Relaxed structures from a DFT study of these cases:
- tetrakis(dimethylamido)hafnium adsorbed on a full inhibitor layer of hexanethiol (bound by HexSH + OH* → C6H13S* + H2O; 4.2 per nm²) on amorphous HfO2 with 6.7 OH per nm²
- the reaction Hf(NMe2)4 → HfC8H24N4(H)* (in which the surface's O-H bond parts, with what it took from the surface in brackets; Hf(NMe2)4 = tetrakis(dimethylamido)hafnium) at a full inhibitor layer of hexanethiol (bound by HexSH + OH* → C6H13S* + H2O; 4.2 per nm²) on amorphous HfO2 with 6.7 OH per nm²
- the reaction [C6H13S]* + Hf(NMe2)4 → NMe2* + [C6H13S]Hf(NMe2)3 (Hf(NMe2)4 = tetrakis(dimethylamido)hafnium) at a full inhibitor layer of hexanethiol (bound by HexSH + OH* → C6H13S* + H2O; 4.2 per nm²) on amorphous HfO2 with 6.7 OH per nm²
- the reaction O-H* + Hf(NMe2)4 → O-Hf(NMe2)3* + HNMe2 (Hf(NMe2)4 = tetrakis(dimethylamido)hafnium) at a full inhibitor layer of hexanethiol (bound by HexSH + OH* → C6H13S* + H2O; 4.2 per nm²) on amorphous HfO2 with 6.7 OH per nm²
- tetrakis(dimethylamido)hafnium adsorbed on a full inhibitor layer of hexanethiol (bound by HexSH + OH* → C6H13S* + H2O; 4.2 per nm²), less one molecule per cell, on amorphous HfO2 with 6.7 OH per nm²
- the reaction Hf(NMe2)4 → HfC8H24N4(H)* (in which the surface's O-H bond parts, with what it took from the surface in brackets; Hf(NMe2)4 = tetrakis(dimethylamido)hafnium) at a full inhibitor layer of hexanethiol (bound by HexSH + OH* → C6H13S* + H2O; 4.2 per nm²), less one molecule per cell, on amorphous HfO2 with 6.7 OH per nm²
- the reaction [C6H13S]* + Hf(NMe2)4 → NMe2* + [C6H13S]Hf(NMe2)3 (Hf(NMe2)4 = tetrakis(dimethylamido)hafnium) at a full inhibitor layer of hexanethiol (bound by HexSH + OH* → C6H13S* + H2O; 4.2 per nm²), less one molecule per cell, on amorphous HfO2 with 6.7 OH per nm²
- the reaction O-H* + Hf(NMe2)4 → O-Hf(NMe2)3* + HNMe2 (Hf(NMe2)4 = tetrakis(dimethylamido)hafnium) at a full inhibitor layer of hexanethiol (bound by HexSH + OH* → C6H13S* + H2O; 4.2 per nm²), less one molecule per cell, on amorphous HfO2 with 6.7 OH per nm²

They can include metastable forms and reference structures, such as a clean host or a free molecule. Learned potentials proposed many of the starting structures, and made any amorphous part.

A slab (C24H62Hf28O59S4), relaxed in r2SCAN+rVV10 with the first 49 atoms held:
177
Lattice="11.0452 0 0 -0.3012 10.8186 0 0 0 32.5" pbc="T T F"
H 3.936 6.808 6
O 4.147 7.473 6.655
H 0.503 1.544 7.021
H 2.618 3.776 7.005
O 1.034 0.885 7.479
O 1.971 3.436 7.627
H 6.892 8.544 7.691
O 1.544 9.102 7.87
O 9.528 8.735 8.066
Hf 3.057 7.979 8.209
H 4.377 10.627 8.22
O 2.018 6.307 8.3
O 4.565 9.685 8.312
O 6.901 8.257 8.61
Hf -0.088 9.996 8.559
O 10.165 4.413 8.75
Hf 2.333 1.742 8.914
O 4.261 1.958 8.916
Hf 1.026 4.792 8.981
H 6.879 6.044 8.958
O 9.872 0.572 9.287
O 6.962 5.309 9.578
O 7.571 2.533 9.751
Hf 8.725 8.243 9.782
O 1.72 0.124 9.932
Hf 5.617 9.168 10.042
O 1.548 3.061 10.13
Hf 8.717 4.309 10.109
O 3.958 7.954 10.117
Hf 5.618 2.347 10.356
O 9.403 6.454 10.389
O 10.53 9.066 10.431
O 5.564 0.263 10.567
Hf 8.797 1.012 10.78
O 7.66 9.826 10.836
O 0.983 5.385 10.872
O 5.046 4.194 10.951
O 6.887 7.56 10.973
O 9.74 2.813 11.216
Hf 6.206 5.764 11.69
O 1.466 8.172 11.661
Hf 0.733 10.249 11.7
Hf -0.152 6.857 11.828
Hf 0.517 3.438 11.92
O 7.726 4.499 11.956
O 4.279 2.079 12.061
O 6.846 1.814 12.203
Hf 3.387 7.977 12.179
O 5.192 9.052 12.168
O 9.979 0.191 12.258
O 1.009 1.502 12.354
O 4.195 6.158 12.373
O 10.273 5.043 12.613
O 2.808 10.193 12.593
Hf 5.138 0.315 12.689
Hf 7.381 8.695 12.743
Hf 4.042 3.967 12.806
O 9.404 8.127 12.808
O 2.045 4.12 13.152
O 6.838 6.849 13.407
O 6.683 10.437 13.515
Hf 7.412 3.169 13.572
O 5.798 4.362 13.6
O 0.442 9.912 13.727
O 0.382 6.851 13.923
Hf 10.786 1.077 13.994
O -0.035 3.161 14.22
O 8.853 1.78 14.3
O 3.009 8.09 14.263
O 3.799 2.774 14.537
Hf 10.252 5.136 14.601
O 4.432 0.139 14.66
Hf 10.135 8.599 14.759
Hf 2.237 10.095 14.761
O 6.469 1.85 14.947
O 8.256 4.719 14.864
H 4.832 6.962 14.933
O 7.87 8.689 14.938
Hf 7.885 0.212 15.149
O 1.578 1.235 15.058
Hf 1.923 3.378 15.076
O 3.253 5.238 15.252
Hf 7.462 6.621 15.308
Hf 1.886 6.824 15.407
O 9.585 10.52 15.352
O 9.498 6.826 15.622
O 5.378 6.732 15.702
O 0.788 5.011 15.853
O 0.918 8.611 15.852
Hf 4.707 1.738 15.955
H 6.542 3.647 16.459
O 5.606 3.563 16.667
O 3.137 3.207 16.946
Hf 4.41 5.254 16.939
O 2.923 6.825 17.215
H 0.539 10.671 17.276
S 2.921 10.704 17.294
S 6.728 0.481 17.403
H 1.423 1.476 17.537
H 9.494 4.711 17.636
H 5.425 9.131 17.704
C 1.561 0.439 17.849
H 2.821 2.97 17.825
S 6.806 6.166 17.815
H 2.778 7.323 18.024
C 6.115 9.731 18.302
H 7.063 9.193 18.366
H 7.263 3.909 18.484
H 0.732 5.615 18.476
H 9.664 6.993 18.465
C 9.183 4.901 18.671
H 10.24 0.607 18.777
C 7.672 4.874 18.783
H 0.898 8.021 19.107
C 9.834 6.18 19.18
C 1.254 0.294 19.325
H 9.556 4.051 19.259
H 2.083 3.89 19.433
C 0.282 5.987 19.405
H 10.988 1.987 19.549
S 4.268 4.99 19.454
C 10.917 0.892 19.593
H 0.968 10.056 19.606
H 4.634 10.608 19.571
C 5.541 10.003 19.68
H 7.359 5.043 19.816
H 4.552 8.091 19.787
H 2.011 0.792 19.939
H 3.395 2.779 19.901
H 2.1 7.003 19.91
C 1.028 7.235 19.864
C 3.001 3.796 20.023
H 9.345 6.475 20.115
H 0.419 5.198 20.155
H 8.34 1.149 20.3
H 6.251 10.597 20.265
C 5.206 8.711 20.413
H 6.12 8.125 20.554
C 10.284 0.469 20.91
H 9.791 10.208 20.879
C 8.977 1.201 21.192
C 0.586 7.742 21.231
H 10.58 8.036 21.236
H 9.187 2.267 21.347
H 0.736 3.115 21.462
C 2.679 4.051 21.489
H 1.173 8.608 21.546
H 2.316 5.079 21.591
H 3.609 9.549 21.568
H 10.985 0.629 21.737
C 4.52 8.965 21.751
H 3.547 7.055 21.861
H 2.028 2.062 22.011
H 0.715 6.964 21.988
C 1.651 3.091 22.069
H 3.606 3.998 22.067
H 5.953 6.517 22.121
H 7.69 10.401 22.241
C 8.234 0.638 22.395
H 5.165 9.595 22.378
C 4.163 7.689 22.507
H 7.299 1.17 22.579
C 5.379 6.894 22.969
H 8.842 0.704 23.3
H 3.545 7.947 23.374
H 10.388 2.546 23.492
C 1.3 3.423 23.514
H 0.943 4.459 23.567
H 5.082 6.031 23.568
H 6.043 7.511 23.581
H 0.601 1.464 24.055
C 0.246 2.5 24.11
H 2.209 3.385 24.127
C 10.945 2.848 25.551
H 10.563 3.869 25.625
H 10.184 2.178 25.955
H 0.781 2.779 26.193

A slab (C32H86Hf29N4O59S4), relaxed in r2SCAN+rVV10 with the first 49 atoms held:
214
Lattice="11.0452 0 0 -0.3012 10.8186 0 0 0 35" pbc="T T F"
H 3.936 6.808 6
O 4.147 7.473 6.655
H 0.503 1.544 7.021
H 2.618 3.776 7.005
O 1.034 0.885 7.479
O 1.971 3.436 7.627
H 6.892 8.544 7.691
O 1.544 9.102 7.869
O 9.528 8.735 8.066
Hf 3.057 7.979 8.209
H 4.377 10.627 8.22
O 2.018 6.307 8.3
O 4.565 9.685 8.311
O 6.901 8.257 8.61
Hf -0.088 9.996 8.559
O 10.165 4.413 8.75
Hf 2.333 1.742 8.914
O 4.261 1.958 8.916
Hf 1.026 4.792 8.981
H 6.879 6.044 8.958
O 9.872 0.572 9.287
O 6.962 5.309 9.578
O 7.571 2.533 9.751
Hf 8.725 8.243 9.782
O 1.72 0.124 9.932
Hf 5.617 9.168 10.042
O 1.548 3.061 10.13
Hf 8.717 4.309 10.109
O 3.958 7.954 10.117
Hf 5.618 2.347 10.356
O 9.403 6.454 10.389
O 10.53 9.066 10.431
O 5.564 0.263 10.567
Hf 8.797 1.012 10.78
O 7.66 9.826 10.836
O 0.983 5.385 10.872
O 5.046 4.194 10.951
O 6.887 7.56 10.973
O 9.74 2.813 11.216
Hf 6.206 5.764 11.69
O 1.466 8.172 11.661
Hf 0.733 10.249 11.7
Hf -0.152 6.857 11.828
Hf 0.517 3.438 11.92
O 7.726 4.499 11.956
O 4.279 2.079 12.061
O 6.846 1.814 12.203
Hf 3.387 7.977 12.179
O 5.192 9.052 12.168
O 9.962 0.192 12.262
O 1.005 1.497 12.36
O 4.186 6.157 12.381
O 10.27 5.035 12.58
O 2.8 10.183 12.593
Hf 5.15 0.325 12.71
Hf 7.382 8.706 12.745
Hf 4.015 3.966 12.785
O 9.396 8.118 12.806
O 2.032 4.165 13.182
O 6.842 6.852 13.394
Hf 7.355 3.172 13.599
O 5.766 4.381 13.586
O 6.682 10.436 13.56
O 0.412 9.895 13.716
O 0.387 6.839 13.904
Hf 10.76 1.067 13.993
O -0.053 3.143 14.208
O 8.814 1.774 14.332
O 3.003 8.063 14.266
O 3.76 2.804 14.528
Hf 10.264 5.123 14.558
O 4.395 0.145 14.668
Hf 2.214 10.054 14.734
O 8.274 4.729 14.776
Hf 10.131 8.594 14.757
O 6.385 1.837 14.936
H 4.916 6.832 14.886
O 7.884 8.672 14.941
O 1.527 1.193 15.064
Hf 1.897 3.332 15.119
Hf 7.873 0.241 15.2
Hf 7.506 6.604 15.269
Hf 1.879 6.777 15.408
O 9.56 10.52 15.364
O 3.292 5.257 15.498
O 9.524 6.808 15.604
O 5.45 6.76 15.693
O 0.788 4.997 15.816
O 0.904 8.582 15.842
Hf 4.606 1.767 15.97
O 5.303 3.699 16.648
H 7.944 3.583 16.884
O 2.855 2.835 16.96
H 5.179 8.847 16.968
Hf 4.494 5.587 17.121
H 6.096 3.511 17.162
H 10.177 4.053 17.194
S 2.94 10.54 17.208
O 2.725 6.799 17.327
H 6.773 8.195 17.369
H 1.178 0.934 17.545
S 6.807 0.983 17.454
H 2.388 2.323 17.627
C 8.11 4.097 17.829
S 7.264 5.709 17.764
C 5.807 8.487 17.788
H 0.697 10.037 17.78
H 2.64 7.54 17.934
C 1.642 0.067 18.027
C 9.608 4.15 18.125
H 10.12 6.226 18.145
N 5.179 7.389 18.534
H 6.007 9.32 18.454
H 7.588 3.549 18.613
H 1.082 4.774 18.607
H 8.579 7.881 18.589
H 9.853 3.253 18.709
C 10.104 5.392 18.854
H 3.491 8.676 18.943
H 8.637 9.577 19.1
H 4.806 0.154 19.211
H 0.988 7.248 19.21
C 6.867 0.641 19.262
C 0.454 5.184 19.41
C 4.228 8.024 19.436
H 6.967 10.465 19.445
C 1.743 0.242 19.536
C 8.67 8.533 19.456
H 10.632 0.34 19.603
S 4.718 4.611 19.571
H 9.402 5.663 19.646
H 7.562 1.373 19.681
H 5.13 1.807 19.682
C 5.462 0.773 19.827
H 2.571 0.911 19.792
H 0.387 1.872 19.897
C 1.134 6.443 19.942
H 9.68 8.388 19.871
H 2.205 6.241 19.967
H 3.703 7.279 20.037
H 1.676 10.093 19.998
C 0.443 0.797 20.115
H 2.471 3.917 20.068
H 4.762 8.716 20.11
H 0.415 4.424 20.203
Hf 6.322 6.635 20.433
N 7.646 8.249 20.446
H 3.661 2.757 20.642
H 6.876 3.393 20.557
C 3.42 3.822 20.592
H 8.66 3.472 20.663
C 7.711 3.801 21.123
N 7.632 5.234 21.219
C 5.292 0.349 21.285
C 0.701 6.938 21.314
H 10.707 7.264 21.325
H 7.872 10.13 21.411
H 5.45 10.186 21.433
H 4.218 0.208 21.467
C 0.296 0.571 21.613
H 9.287 1.191 21.565
H 1.317 7.786 21.625
C 7.903 9.051 21.628
H 9.662 5.317 21.796
H 3.932 8.505 21.849
H -0.13 10.315 21.799
H 3.1 5.458 21.945
C 3.337 4.392 21.993
H 8.91 8.855 22.036
H 1.219 0.865 22.129
H 5.45 2.324 22.11
H 7.695 3.35 22.127
C 8.672 5.651 22.139
H 0.809 6.157 22.071
C 10.165 1.336 22.206
H 6.921 1.386 22.242
H 10.379 2.41 22.171
C 5.831 1.319 22.324
H 1.337 3.658 22.328
H 8.702 6.732 22.263
N 5.381 6.994 22.251
H 7.174 8.841 22.413
H 4.321 4.328 22.466
C 4.35 7.928 22.669
C 2.306 3.663 22.845
H 2.599 2.61 22.954
H 8.525 5.202 23.136
H 6.408 5.427 23.234
H 3.52 7.398 23.162
H 4.74 8.646 23.407
C 5.801 6.298 23.464
C 9.83 0.918 23.63
H 9.208 10.693 23.666
H 4.39 0.735 23.81
C 5.465 0.948 23.756
H 5.974 0.019 24.036
H 9.027 1.529 24.049
H 4.924 5.963 24.037
H 1.876 5.347 24.111
H 6.376 6.962 24.131
C 2.135 4.286 24.224
H 10.699 1.021 24.284
H 5.278 2.975 24.495
H 0.12 3.607 24.525
C 5.816 2.055 24.742
H 6.884 2.286 24.711
H 3.094 4.266 24.755
C 1.073 3.595 25.068
H 1.343 2.539 25.186
H 5.563 1.784 25.769
H 0.595 5.284 26.34
C 0.894 4.237 26.437
H 0.131 3.725 27.025
H 1.827 4.212 27.004

A slab (C20H55Hf28NO59S3), relaxed in r2SCAN+rVV10 with the first 49 atoms held:
166
Lattice="11.0452 0 0 -0.3012 10.8186 0 0 0 35" pbc="T T F"
H 3.936 6.808 6
O 4.147 7.473 6.655
H 0.503 1.544 7.021
H 2.618 3.776 7.005
O 1.034 0.885 7.479
O 1.971 3.436 7.627
H 6.892 8.544 7.691
O 1.544 9.102 7.869
O 9.528 8.735 8.066
Hf 3.057 7.979 8.209
H 4.377 10.627 8.22
O 2.018 6.307 8.3
O 4.565 9.685 8.311
O 6.901 8.257 8.61
Hf -0.088 9.996 8.559
O 10.165 4.413 8.75
Hf 2.333 1.742 8.914
O 4.261 1.958 8.916
Hf 1.026 4.792 8.981
H 6.879 6.044 8.958
O 9.872 0.572 9.287
O 6.962 5.309 9.578
O 7.571 2.533 9.751
Hf 8.725 8.243 9.782
O 1.72 0.124 9.932
Hf 5.617 9.168 10.042
O 1.548 3.061 10.13
Hf 8.717 4.309 10.109
O 3.958 7.954 10.117
Hf 5.618 2.347 10.356
O 9.403 6.454 10.389
O 10.53 9.066 10.431
O 5.564 0.263 10.567
Hf 8.797 1.012 10.78
O 7.66 9.826 10.836
O 0.983 5.385 10.872
O 5.046 4.194 10.951
O 6.887 7.56 10.973
O 9.74 2.813 11.216
Hf 6.206 5.764 11.69
O 1.466 8.172 11.661
Hf 0.733 10.249 11.7
Hf -0.152 6.857 11.828
Hf 0.517 3.438 11.92
O 7.726 4.499 11.956
O 4.279 2.079 12.061
O 6.846 1.814 12.203
Hf 3.387 7.977 12.179
O 5.192 9.052 12.168
O 9.972 0.191 12.26
O 1.008 1.501 12.361
O 4.181 6.153 12.363
O 10.278 5.03 12.614
O 2.803 10.185 12.59
Hf 5.132 0.317 12.681
Hf 7.381 8.716 12.735
Hf 4.023 3.961 12.8
O 9.399 8.12 12.797
O 2.038 4.131 13.186
O 6.835 6.866 13.391
O 6.662 10.449 13.536
Hf 7.385 3.185 13.59
O 5.777 4.391 13.609
O 0.428 9.895 13.714
O 0.392 6.845 13.911
Hf 10.782 1.074 13.996
O 8.843 1.799 14.278
O -0.023 3.142 14.269
O 3.029 8.063 14.264
O 3.794 2.77 14.525
O 4.423 0.155 14.644
Hf 10.271 5.122 14.599
Hf 10.13 8.611 14.746
Hf 2.227 10.086 14.742
O 8.267 4.733 14.85
O 7.892 8.704 14.913
O 6.463 1.924 15.024
Hf 7.878 0.262 15.15
O 1.58 1.165 15.065
Hf 1.939 3.325 15.148
H 4.861 7.43 15.088
Hf 7.489 6.661 15.269
O 9.573 10.536 15.347
O 3.264 5.2 15.422
Hf 1.877 6.827 15.414
O 9.51 6.832 15.605
O 5.448 7.034 15.757
O 0.904 8.594 15.84
O 0.802 5.028 15.87
Hf 4.634 1.712 15.989
H 6.364 3.612 16.561
O 5.425 3.606 16.78
O 2.911 2.708 16.946
Hf 4.502 5.499 16.926
O 3.029 7.086 17.16
S 3.089 10.416 17.216
S 6.76 0.497 17.419
H 1.36 0.806 17.49
H 3.134 7.993 17.497
H 5.735 9.036 17.535
H 3.12 3.371 17.665
H 8.171 4.077 17.801
S 6.952 6.167 17.779
H 9.916 5.838 17.897
C 1.884 0.093 18.126
H 7.358 9.238 18.195
C 6.346 9.651 18.197
H 0.962 10.018 18.226
C 8.073 4.91 18.502
H 1.71 5.507 18.611
N 3.676 4.755 18.711
C 9.437 5.509 18.824
H 0.214 7.432 19.104
H 5.431 3.702 19.234
H 10.064 4.707 19.234
H 0.775 2.308 19.346
H 3.041 1.409 19.365
H 7.583 4.538 19.404
C 2.456 5.219 19.351
H 8.713 7.446 19.395
C 2.2 0.716 19.476
C 5.77 9.626 19.603
H 4.775 10.081 19.593
C 4.553 4.145 19.705
C 9.379 6.675 19.802
H 5.622 8.563 19.833
H 0.115 0.837 20.038
H 7.366 1.421 19.973
C 1.003 1.481 20.032
H 2.023 4.426 19.977
H 2.632 6.089 20.002
C 10.747 7.294 20.064
H 10.119 9.343 20.161
H 2.222 10.763 20.183
H 4.033 3.348 20.255
H 4.897 4.879 20.451
H 0.318 6.595 20.643
H 7.666 9.938 20.589
H 5.805 1.274 20.749
H 8.92 6.341 20.741
C 6.621 10.251 20.709
C 6.853 0.954 20.82
C 10.685 8.639 20.783
H 0.652 9.049 20.86
H 0.03 3.789 21.185
C 1.239 2.033 21.431
H 8.061 3.422 21.406
H 2.194 2.572 21.456
H 6.292 9.828 21.665
H 10.221 2.426 21.868
C 0.128 2.963 21.899
H 1.346 1.203 22.14
C 7.449 1.471 22.123
H 6.446 3.393 22.116
H 9.013 8.266 22.127
H 8.47 1.085 22.228
C 7.458 2.99 22.209
C 10.06 8.57 22.171
H 10.097 9.542 22.67
H 10.589 7.85 22.801
H 6.885 1.056 22.966
H 7.873 3.343 23.156
C 0.363 3.523 23.293
H 1.294 4.092 23.331
H 10.599 4.186 23.602
H 0.438 2.72 24.031

A molecule (C12H31HfN3S), relaxed in r2SCAN+rVV10:
48
C12H31HfN3S
C -0.701 -5.426 -1.919
C -1.127 -3.994 -2.213
C -1.475 -3.21 -0.954
C -1.921 -1.782 -1.237
C -2.195 -0.987 0.031
C -2.67 0.439 -0.214
S -1.474 1.515 -1.11
H -0.452 -5.969 -2.832
H -1.499 -5.974 -1.412
H 0.176 -5.448 -1.268
H -1.992 -3.996 -2.885
H -0.328 -3.471 -2.749
H -2.261 -3.74 -0.402
H -0.602 -3.192 -0.289
H -2.825 -1.796 -1.859
H -1.156 -1.263 -1.823
H -1.284 -0.974 0.643
H -2.963 -1.501 0.623
H -3.569 0.43 -0.834
H -2.935 0.924 0.727
Hf 0.513 1.698 0.339
C 1.157 4.314 -0.733
N 1.721 2.98 -0.624
C 3.008 2.859 -1.267
H 1.008 4.607 -1.781
H 0.173 4.361 -0.248
H 1.798 5.068 -0.255
H 3.391 1.843 -1.161
H 3.744 3.544 -0.824
H 2.946 3.093 -2.339
C -0.843 1.529 2.941
N 0.072 2.367 2.19
C 0.422 3.575 2.9
H -1.086 0.617 2.381
H -1.791 2.042 3.155
H -0.41 1.211 3.9
H 1.113 4.178 2.308
H -0.463 4.188 3.121
H 0.91 3.35 3.859
C 1.766 -0.754 -0.737
N 1.413 -0.101 0.51
C 1.715 -0.92 1.661
H 1.487 -0.131 -1.595
H 2.846 -0.948 -0.802
H 1.245 -1.715 -0.854
H 2.786 -1.162 1.714
H 1.445 -0.4 2.582
H 1.168 -1.875 1.632
